Relaxed surfaces of RuB2 (C2/m)

Miller indices refer to the conventional cell with roughly a = 14.0 Å, b = 2.9 Å, c = 4.0 Å, beta = 98.5°. A slab's termination, or an adsorbate's site, needn't be the most stable one. Unless it was free, the lattice is the bulk crystal's, which may come from another functional.

A (310) slab (24 B and 12 Ru atoms), relaxed in r2SCAN:
36
Lattice="4.0383 0 0 -1.0778 8.1848 0 0 0 22.6978" pbc="T T F"
B 2.112 3.183 7.333
B 2.123 4.83 7.281
B 0.946 5.981 7.349
B 0.92 0.496 7.376
Ru 0.151 4.063 7.75
Ru 2.925 1.276 7.787
Ru 3.01 6.815 7.762
B 0.956 2.109 8.062
B 0.956 7.531 8.088
B -0.152 7.138 9.644
B 2.047 1.68 9.658
B 0.942 4.408 9.663
Ru 0.08 2.459 10.162
Ru 2.972 5.217 10.203
Ru 1.817 7.888 10.17
B 0.943 0.51 10.606
B 2.033 3.25 10.601
B 0.919 5.962 10.587
B 2.018 0.136 12.092
B 0.963 2.869 12.111
B -0.15 5.581 12.097
Ru 0.065 0.943 12.528
Ru 2.949 3.614 12.495
Ru 1.803 6.372 12.536
B 0.941 4.423 13.035
B -0.164 7.151 13.04
B 2.035 1.693 13.054
B 0.927 1.3 14.609
B 0.927 6.722 14.636
Ru 2.911 2.016 14.936
Ru 1.732 4.768 14.948
Ru 2.996 7.555 14.911
B 2.041 0.15 15.322
B 0.937 2.85 15.349
B -0.24 4.001 15.417
B -0.229 5.648 15.365

A (310) slab with H added as an adsorbate (48 B, 1 H and 24 Ru atoms), relaxed in r2SCAN with the first 36 atoms held:
73
Lattice="8.0767 0 0 -1.0778 8.1848 0 0 0 22.6978" pbc="T T F"
B 2.123 4.83 6.031
B 6.161 4.83 6.031
B 0.92 0.496 6.126
B 4.958 0.496 6.126
B 2.112 3.183 6.083
B 6.15 3.183 6.083
B 0.946 5.981 6.099
B 4.984 5.981 6.099
Ru 2.925 1.276 6.537
Ru 6.964 1.276 6.537
Ru 0.151 4.063 6.5
Ru 4.189 4.063 6.5
Ru 3.01 6.815 6.512
Ru 7.048 6.815 6.512
B 0.956 2.109 6.812
B 4.994 2.109 6.812
B 0.956 7.531 6.838
B 4.995 7.531 6.838
B 2.047 1.68 8.408
B 6.085 1.68 8.408
B 0.942 4.408 8.413
B 4.98 4.408 8.413
B -0.152 7.138 8.394
B 3.886 7.138 8.394
Ru 0.08 2.459 8.912
Ru 4.118 2.459 8.912
Ru 1.817 7.888 8.92
Ru 5.856 7.888 8.92
Ru 2.972 5.217 8.953
Ru 7.01 5.217 8.953
B 0.919 5.962 9.337
B 4.958 5.962 9.337
B 0.943 0.51 9.356
B 4.981 0.51 9.356
B 2.033 3.25 9.351
B 6.071 3.25 9.351
B 2.023 0.142 10.849
B 6.055 0.138 10.844
B 0.97 2.86 10.848
B -0.155 5.599 10.83
B 3.885 5.59 10.849
B 5.008 2.872 10.856
Ru 2.947 3.618 11.241
Ru 0.072 0.941 11.288
Ru 4.103 0.942 11.284
Ru 7.002 3.633 11.301
Ru 1.795 6.37 11.271
Ru 5.842 6.378 11.299
B 2.03 1.701 11.83
B 6.073 1.684 11.813
B 0.915 4.413 11.812
B 4.967 4.432 11.779
B 3.867 7.148 11.797
B -0.152 7.156 11.796
B 0.938 1.347 13.378
B 4.962 1.287 13.361
B -0.123 3.98 13.436
B 4.99 6.718 13.4
B 0.953 6.764 13.435
Ru 2.95 2.019 13.683
Ru 6.931 2.023 13.667
Ru 1.786 4.835 13.664
Ru 5.831 4.753 13.656
Ru 3.019 7.537 13.681
Ru 7.049 7.559 13.668
B -0.199 5.617 14.027
B 6.085 0.139 14.093
B 2.051 0.187 14.073
B 4.985 2.863 14.073
B 3.833 5.636 14.139
B 3.804 4.002 14.258
B 0.903 2.854 14.361
H 0.752 2.756 15.547

A (310) slab with H added as an adsorbate (48 B, 1 H and 24 Ru atoms), relaxed in r2SCAN with the first 36 atoms held:
73
Lattice="8.0767 0 0 -1.0778 8.1848 0 0 0 22.6978" pbc="T T F"
B 2.123 4.83 6.031
B 6.161 4.83 6.031
B 0.92 0.496 6.126
B 4.958 0.496 6.126
B 2.112 3.183 6.083
B 6.15 3.183 6.083
B 0.946 5.981 6.099
B 4.984 5.981 6.099
Ru 2.925 1.276 6.537
Ru 6.964 1.276 6.537
Ru 0.151 4.063 6.5
Ru 4.189 4.063 6.5
Ru 3.01 6.815 6.512
Ru 7.048 6.815 6.512
B 0.956 2.109 6.812
B 4.994 2.109 6.812
B 0.956 7.531 6.838
B 4.995 7.531 6.838
B 2.047 1.68 8.408
B 6.085 1.68 8.408
B 0.942 4.408 8.413
B 4.98 4.408 8.413
B -0.152 7.138 8.394
B 3.886 7.138 8.394
Ru 0.08 2.459 8.912
Ru 4.118 2.459 8.912
Ru 1.817 7.888 8.92
Ru 5.856 7.888 8.92
Ru 2.972 5.217 8.953
Ru 7.01 5.217 8.953
B 0.919 5.962 9.337
B 4.958 5.962 9.337
B 0.943 0.51 9.356
B 4.981 0.51 9.356
B 2.033 3.25 9.351
B 6.071 3.25 9.351
B 2.018 0.134 10.843
B 6.054 0.134 10.846
B 3.888 5.582 10.847
B 0.955 2.866 10.862
B 4.998 2.866 10.859
B -0.152 5.57 10.852
Ru 2.942 3.616 11.238
Ru 6.98 3.619 11.239
Ru 0.06 0.922 11.291
Ru 4.101 0.94 11.279
Ru 1.804 6.365 11.287
Ru 5.842 6.376 11.297
B 2.029 1.691 11.801
B 6.07 1.694 11.809
B 0.941 4.416 11.793
B 4.973 4.419 11.777
B -0.147 7.139 11.787
B 3.872 7.15 11.796
B 0.917 1.31 13.35
B 4.963 1.292 13.38
B 0.92 6.724 13.366
B 4.963 6.722 13.395
Ru 2.905 2.021 13.677
Ru 6.943 2.021 13.676
Ru 1.73 4.779 13.709
Ru 5.745 4.758 13.683
Ru 2.993 7.552 13.668
Ru 7.021 7.573 13.717
B 6.073 0.146 14.105
B 2.048 0.167 14.057
B 0.93 2.862 14.1
B 4.971 2.852 14.093
B -0.237 5.644 14.127
B 3.815 5.653 14.127
B -0.245 4.011 14.214
B 3.791 4.003 14.154
H -0.895 7.263 15.3

A (310) slab with S added as an adsorbate (48 B, 24 Ru and 1 S atoms), relaxed in r2SCAN with the first 36 atoms held:
73
Lattice="8.0767 0 0 -1.0778 8.1848 0 0 0 22.6978" pbc="T T F"
B 2.123 4.83 6.031
B 6.161 4.83 6.031
B 0.92 0.496 6.126
B 4.958 0.496 6.126
B 2.112 3.183 6.083
B 6.15 3.183 6.083
B 0.946 5.981 6.099
B 4.984 5.981 6.099
Ru 2.925 1.276 6.537
Ru 6.964 1.276 6.537
Ru 0.151 4.063 6.5
Ru 4.189 4.063 6.5
Ru 3.01 6.815 6.512
Ru 7.048 6.815 6.512
B 0.956 2.109 6.812
B 4.994 2.109 6.812
B 0.956 7.531 6.838
B 4.995 7.531 6.838
B 2.047 1.68 8.408
B 6.085 1.68 8.408
B 0.942 4.408 8.413
B 4.98 4.408 8.413
B -0.152 7.138 8.394
B 3.886 7.138 8.394
Ru 0.08 2.459 8.912
Ru 4.118 2.459 8.912
Ru 1.817 7.888 8.92
Ru 5.856 7.888 8.92
Ru 2.972 5.217 8.953
Ru 7.01 5.217 8.953
B 0.919 5.962 9.337
B 4.958 5.962 9.337
B 0.943 0.51 9.356
B 4.981 0.51 9.356
B 2.033 3.25 9.351
B 6.071 3.25 9.351
B 2.021 0.14 10.846
B 6.063 0.141 10.846
B 5.007 2.864 10.846
B -0.146 5.591 10.844
B 3.881 5.591 10.828
B 0.967 2.875 10.856
Ru 6.982 3.62 11.243
Ru 0.075 0.945 11.295
Ru 4.112 0.938 11.299
Ru 2.967 3.618 11.29
Ru 1.807 6.392 11.308
Ru 5.836 6.368 11.272
B 2.03 1.685 11.815
B 6.081 1.699 11.807
B 0.928 4.432 11.777
B 4.955 4.417 11.8
B -0.175 7.149 11.799
B 3.902 7.15 11.791
B 4.975 1.302 13.342
B 0.912 6.742 13.336
B 0.94 1.289 13.361
B 4.975 6.761 13.398
B 3.837 4.033 13.508
Ru 6.946 2.024 13.712
Ru 2.918 2.097 13.681
Ru 1.736 4.775 13.668
Ru 5.793 4.829 13.688
Ru 2.992 7.534 13.715
Ru 7.018 7.551 13.67
B 4.999 2.89 14.039
B 6.09 0.177 14.091
B 0.908 2.867 14.072
B -0.218 5.664 14.134
B 3.813 5.651 14.077
B -0.248 4.025 14.239
B 1.958 0.1 14.288
S 3.049 0.569 15.618

A (310) slab with S added as an adsorbate (48 B, 24 Ru and 1 S atoms), relaxed in r2SCAN with the first 36 atoms held:
73
Lattice="8.0767 0 0 -1.0778 8.1848 0 0 0 22.6978" pbc="T T F"
B 2.123 4.83 6.031
B 6.161 4.83 6.031
B 0.92 0.496 6.126
B 4.958 0.496 6.126
B 2.112 3.183 6.083
B 6.15 3.183 6.083
B 0.946 5.981 6.099
B 4.984 5.981 6.099
Ru 2.925 1.276 6.537
Ru 6.964 1.276 6.537
Ru 0.151 4.063 6.5
Ru 4.189 4.063 6.5
Ru 3.01 6.815 6.512
Ru 7.048 6.815 6.512
B 0.956 2.109 6.812
B 4.994 2.109 6.812
B 0.956 7.531 6.838
B 4.995 7.531 6.838
B 2.047 1.68 8.408
B 6.085 1.68 8.408
B 0.942 4.408 8.413
B 4.98 4.408 8.413
B -0.152 7.138 8.394
B 3.886 7.138 8.394
Ru 0.08 2.459 8.912
Ru 4.118 2.459 8.912
Ru 1.817 7.888 8.92
Ru 5.856 7.888 8.92
Ru 2.972 5.217 8.953
Ru 7.01 5.217 8.953
B 0.919 5.962 9.337
B 4.958 5.962 9.337
B 0.943 0.51 9.356
B 4.981 0.51 9.356
B 2.033 3.25 9.351
B 6.071 3.25 9.351
B 2.025 0.144 10.844
B 5.008 2.862 10.847
B -0.155 5.569 10.848
B 3.888 5.595 10.83
B 6.062 0.147 10.853
B 0.973 2.869 10.859
Ru 6.982 3.617 11.233
Ru 0.08 0.945 11.305
Ru 4.108 0.944 11.284
Ru 2.964 3.623 11.277
Ru 1.809 6.366 11.288
Ru 5.843 6.375 11.293
B 2.046 1.684 11.836
B 6.069 1.703 11.824
B 0.927 4.424 11.8
B 4.963 4.418 11.8
B -0.16 7.144 11.771
B 3.875 7.162 11.799
B 0.909 6.725 13.247
B 0.942 1.306 13.381
B 4.938 1.289 13.437
B 4.988 6.733 13.422
B 3.831 4.014 13.512
Ru 6.994 7.594 13.606
Ru 2.895 2.045 13.706
Ru 6.939 2.051 13.704
Ru 1.798 4.791 13.67
Ru 5.762 4.783 13.698
Ru 2.994 7.518 13.671
B 6.073 0.158 14.071
B 0.892 2.902 14.066
B 5.006 2.88 14.059
B 3.842 5.648 14.111
B 1.982 0.036 14.307
B -0.219 4.118 14.281
B -0.088 5.786 14.484
S -0.024 7.258 15.726

A (310) slab (48 B and 24 Ru atoms), relaxed in r2SCAN with the first 36 atoms held:
72
Lattice="8.0767 0 0 -1.0778 8.1848 0 0 0 22.6978" pbc="T T F"
B 2.123 4.83 6.031
B 6.161 4.83 6.031
B 0.92 0.496 6.126
B 4.958 0.496 6.126
B 2.112 3.183 6.083
B 6.15 3.183 6.083
B 0.946 5.981 6.099
B 4.984 5.981 6.099
Ru 2.925 1.276 6.537
Ru 6.964 1.276 6.537
Ru 0.151 4.063 6.5
Ru 4.189 4.063 6.5
Ru 3.01 6.815 6.512
Ru 7.048 6.815 6.512
B 0.956 2.109 6.812
B 4.994 2.109 6.812
B 0.956 7.531 6.838
B 4.995 7.531 6.838
B 2.047 1.68 8.408
B 6.085 1.68 8.408
B 0.942 4.408 8.413
B 4.98 4.408 8.413
B -0.152 7.138 8.394
B 3.886 7.138 8.394
Ru 0.08 2.459 8.912
Ru 4.118 2.459 8.912
Ru 1.817 7.888 8.92
Ru 5.856 7.888 8.92
Ru 2.972 5.217 8.953
Ru 7.01 5.217 8.953
B 0.919 5.962 9.337
B 4.958 5.962 9.337
B 0.943 0.51 9.356
B 4.981 0.51 9.356
B 2.033 3.25 9.351
B 6.071 3.25 9.351
B 2.017 0.134 10.842
B 6.055 0.134 10.842
B -0.151 5.58 10.847
B 3.889 5.58 10.847
B 0.961 2.869 10.86
B 4.999 2.868 10.86
Ru 2.946 3.616 11.244
Ru 6.985 3.615 11.244
Ru 0.064 0.941 11.277
Ru 4.102 0.94 11.279
Ru 1.803 6.37 11.286
Ru 5.842 6.37 11.286
B 2.033 1.692 11.802
B 6.071 1.691 11.803
B 0.938 4.421 11.787
B 4.977 4.422 11.788
B -0.164 7.148 11.79
B 3.874 7.147 11.791
B 0.927 1.299 13.359
B 4.964 1.297 13.36
B 0.925 6.72 13.385
B 4.964 6.718 13.388
Ru 2.913 2.013 13.681
Ru 6.949 2.012 13.683
Ru 1.733 4.769 13.697
Ru 5.77 4.768 13.698
Ru 2.993 7.553 13.66
Ru 7.032 7.556 13.66
B 2.042 0.149 14.071
B 6.08 0.146 14.071
B 0.937 2.849 14.096
B 4.979 2.847 14.1
B -0.228 5.646 14.117
B 3.808 5.642 14.112
B -0.24 4 14.173
B 3.801 3.996 14.168
